Relaxed structures from a DFT study of the aqueous cleavage of the Si-H bond of SiF3-H by OH⁻; 3 further explicit waters

They can include metastable forms and fragments. Learned potentials proposed many of the starting structures.

The reactants' complex (3 F, 8 H, 4 O and 1 Si atoms, charge -1, singlet), relaxed in B3LYP-D4 in a continuum of water:
16
pbc="F F F"
F 0.592 -1.108 -1.808
Si -0.931 -0.976 -1.374
F -1.765 -1.701 -2.527
F -1.143 -1.87 -0.076
H -1.377 0.393 -1.217
O 0.616 0.639 0.891
O 1.731 -1.695 1.32
O 1.197 2.045 -1.241
O -1.859 0.922 1.696
H 1.078 1.159 1.564
H 1.277 -0.802 1.143
H 1.003 -2.329 1.399
H 1.775 1.488 -1.782
H 0.977 1.476 -0.426
H -2.269 1.542 1.076
H -0.903 0.816 1.363

The products' complex (3 F, 8 H, 4 O and 1 Si atoms, charge -1, singlet), relaxed in B3LYP-D4 in a continuum of water:
16
pbc="F F F"
F -0.965 -2.18 2.249
Si -0.418 -1.197 1.05
F -0.445 -2.537 -0.022
F -0.411 0.104 2.129
H 0.796 -0.114 -2.326
O -0.815 2.187 -0.631
O -1.537 -0.379 0.104
O 1.236 -1.017 0.847
O 1.885 1.626 0.017
H 0.501 -0.707 -2.701
H -1.806 -0.866 -0.689
H 0.979 1.918 -0.224
H -1.143 1.3 -0.351
H -1.227 2.81 -0.014
H 1.749 0.708 0.333
H 1.621 -1.656 0.23

An intermediate (3 F, 8 H, 4 O and 1 Si atoms, charge -1, singlet), relaxed in B3LYP-D4 in a continuum of water:
16
pbc="F F F"
F -1.61 -2.232 -1.441
Si -1.408 -0.574 -1.85
F -2.851 -0.232 -1.118
F -1.259 1.094 -2.282
H -1.399 -0.933 -3.285
O 1.516 0.825 2.325
O 0.235 -1.501 1.617
O -0.049 -0.507 -0.882
O 1.32 1.791 -0.246
H 2.423 0.607 2.591
H 1.078 -0.048 2.16
H -0.639 -1.581 2.027
H 1.429 1.531 0.703
H 0.059 -1.212 0.684
H 0.775 2.593 -0.225
H 0.38 0.377 -0.778

An intermediate (3 F, 8 H, 4 O and 1 Si atoms, charge -1, singlet), relaxed in B3LYP-D4 in a continuum of water:
16
pbc="F F F"
F 2.908 -0.565 1.012
Si 1.365 0.136 1.022
F 0.959 -0.425 2.603
F 1.462 0.771 -0.559
H 1.82 1.438 1.596
O -1.978 1.005 -1.18
O 0.56 -1.251 0.345
O -0.553 1.085 1.104
O -0.828 -1.337 -1.911
H -1.081 1.062 0.256
H 0.247 -1.863 1.024
H -1.712 1.725 -1.77
H -1.113 0.658 1.772
H -0.262 -1.332 -1.085
H -1.592 0.181 -1.58
H -0.203 -1.286 -2.65
